Relaxed point defects in CuRu2O6 (P321)

Each is one defect in a periodic cell, named by the atoms that it adds and removes. Nearby atoms may have rearranged, and its site needn't be the most stable one. Unless it was free, the lattice is the bulk crystal's, which may come from another functional.

One O vacancy (Cu9O53Ru18, net moment 7.3 μB), relaxed in r2SCAN:
80
Lattice="4.2485 -7.3587 4.313 -8.4971 0 4.313 -4.2485 -7.3587 -4.313" pbc="T T T"
Ru -2.892 -9.713 -2.156
Ru -6.935 -7.359 -2.154
Ru -2.912 -5.032 -2.181
O -4.353 -4.121 -1.21
O -2.837 -11.363 -1.054
O -7.033 -8.996 -1.117
O -1.425 -8.999 -1.072
O -8.39 -6.56 -1.09
O -1.517 -4.156 -1.097
O -4.282 -9.043 -1.037
O -2.795 -6.576 -1.048
O -5.67 -6.494 -1.036
Ru -1.468 -12.29 -0.114
Ru -5.723 -9.913 -0.005
Ru -9.779 -7.357 -0.009
Cu -4.246 -7.359 -0.007
Ru -1.306 -7.356 -0.007
Ru -5.724 -4.796 0
Ru -1.487 -2.561 -0.002
O -0.021 -13.105 0.998
O -5.663 -8.217 1.033
O -2.788 -8.194 1.031
O -4.291 -5.682 1.019
O -2.725 -13.085 1.096
O -7.095 -10.727 1.082
O -4.283 -10.572 1.147
O -11.249 -8.172 1.06
O 0.067 -8.185 1.095
O -8.394 -8.131 1.078
O -9.937 -5.772 1.119
O -1.459 -5.781 1.113
O -7.029 -5.71 1.127
O -2.862 -3.372 1.073
O -5.751 -3.207 1.07
O -0.032 -3.233 1.113
O -1.401 -0.884 1.065
Cu -8.496 -9.809 2.136
Ru 1.512 -7.382 2.144
Cu -4.248 -2.451 2.138
Ru -7.134 -12.372 2.16
Cu -4.25 -12.265 2.161
Cu -0.074 -9.787 2.17
Ru -2.977 -9.633 2.246
Ru -6.948 -7.361 2.158
Ru -2.902 -5.02 2.161
Cu -8.501 -4.906 2.175
Cu -0.01 -4.899 2.162
Ru -7.143 -2.343 2.155
O -8.541 -11.501 3.195
O -2.799 -11.327 3.15
O -7.034 -9.002 3.188
O -1.456 -8.961 3.189
O 1.509 -8.973 3.231
O -8.408 -6.587 3.247
O 0.091 -6.573 3.227
O 2.878 -6.547 3.249
O -1.497 -4.151 3.229
O -4.289 -4.136 3.19
O -7.096 -3.989 3.23
O -5.681 -1.584 3.186
O -7.014 -13.928 3.259
O -5.773 -11.507 3.26
O -4.346 -8.978 3.305
O -2.792 -6.557 3.285
O -5.669 -6.492 3.281
O -8.526 -1.673 3.277
Ru -5.763 -9.931 4.342
Ru -1.293 -7.339 4.331
Ru -5.727 -4.804 4.314
Cu -8.457 -0.05 4.324
Cu -4.263 -7.335 4.356
O -2.784 -8.151 5.347
O -7.195 -10.695 5.415
O -4.294 -10.581 5.425
O -5.694 -8.234 5.353
O 0.101 -8.129 5.392
O -1.42 -5.757 5.424
O -7.032 -5.725 5.441
O -4.291 -5.674 5.366
O -5.746 -3.216 5.402
